Relaxed crystal structures

ThTe3 (P21/m), relaxed in rev-vdW-DF2:
{"group": "P2_1/m", "cell": {"a": 6.186, "b": 4.39, "c": 10.447, "beta": 97.68}, "sites": [["Th", "2e", 0.2849, 0.25, 0.6603], ["Te", "2e", 0.7651, 0.25, 0.5646], ["Te", "2e", 0.438, 0.25, 0.1696], ["Te", "2e", 0.8884, 0.25, 0.1523]]}

PaTe3 (P21/m), relaxed in rev-vdW-DF2:
{"group": "P2_1/m", "cell": {"a": 6.146, "b": 4.172, "c": 10.024, "beta": 98.82}, "sites": [["Pa", "2e", 0.2932, 0.25, 0.6729], ["Te", "2e", 0.7651, 0.25, 0.5594], ["Te", "2e", 0.4127, 0.25, 0.1624], ["Te", "2e", 0.917, 0.25, 0.1605]]}

NbTe3 (P21/m), relaxed in rev-vdW-DF2:
{"group": "P2_1/m", "cell": {"a": 6.025, "b": 3.657, "c": 10.032, "beta": 99.75}, "sites": [["Nb", "2e", 0.2674, 0.25, 0.6728], ["Te", "2e", 0.7708, 0.25, 0.5489], ["Te", "2e", 0.4365, 0.25, 0.1681], ["Te", "2e", 0.9224, 0.25, 0.1596]]}

TiTe3 (Cmcm), relaxed in rev-vdW-DF2:
{"group": "Cmcm", "cell": {"a": 3.617, "b": 13.313, "c": 8.667}, "sites": [["Ti", "4c", 0, 0.2382, 0.25], ["Te", "4c", 0, 0.5832, 0.25], ["Te", "8f", 0, 0.1451, 0.5626]]}

LuTe3 (Cmcm), relaxed in rev-vdW-DF2:
{"group": "Cmcm", "cell": {"a": 4.293, "b": 25.263, "c": 4.302}, "sites": [["Lu", "4c", 0, 0.1705, 0.25], ["Te", "4c", 0, 0.2937, 0.25], ["Te", "4c", 0, 0.5729, 0.25], ["Te", "4c", 0, 0.9271, 0.25]]}

PaTe3 (Cmcm), relaxed in rev-vdW-DF2:
{"group": "Cmcm", "cell": {"a": 4.195, "b": 11.268, "c": 9.858}, "sites": [["Pa", "4c", 0, 0.2718, 0.25], ["Te", "4c", 0, 0.571, 0.25], ["Te", "8f", 0, 0.1353, 0.5421]]}

ThTe3 (Cmcm), relaxed in rev-vdW-DF2:
{"group": "Cmcm", "cell": {"a": 5.073, "b": 10.355, "c": 9.753}, "sites": [["Th", "4c", 0, 0.2892, 0.25], ["Te", "4c", 0, 0.5976, 0.25], ["Te", "8f", 0, 0.1301, 0.548]]}

AgTe3 (Im-3m), relaxed in rev-vdW-DF2:
{"group": "Im-3m", "cell": {"a": 6.105}, "sites": [["Ag", "2a", 0, 0, 0], ["Te", "6b", 0, 0.5, 0.5]]}

MoTe3 (Cmcm), relaxed in rev-vdW-DF2:
{"group": "Cmcm", "cell": {"a": 3.556, "b": 13.443, "c": 8.471}, "sites": [["Mo", "4c", 0, 0.2341, 0.25], ["Te", "4c", 0, 0.576, 0.25], ["Te", "8f", 0, 0.1498, 0.5617]]}
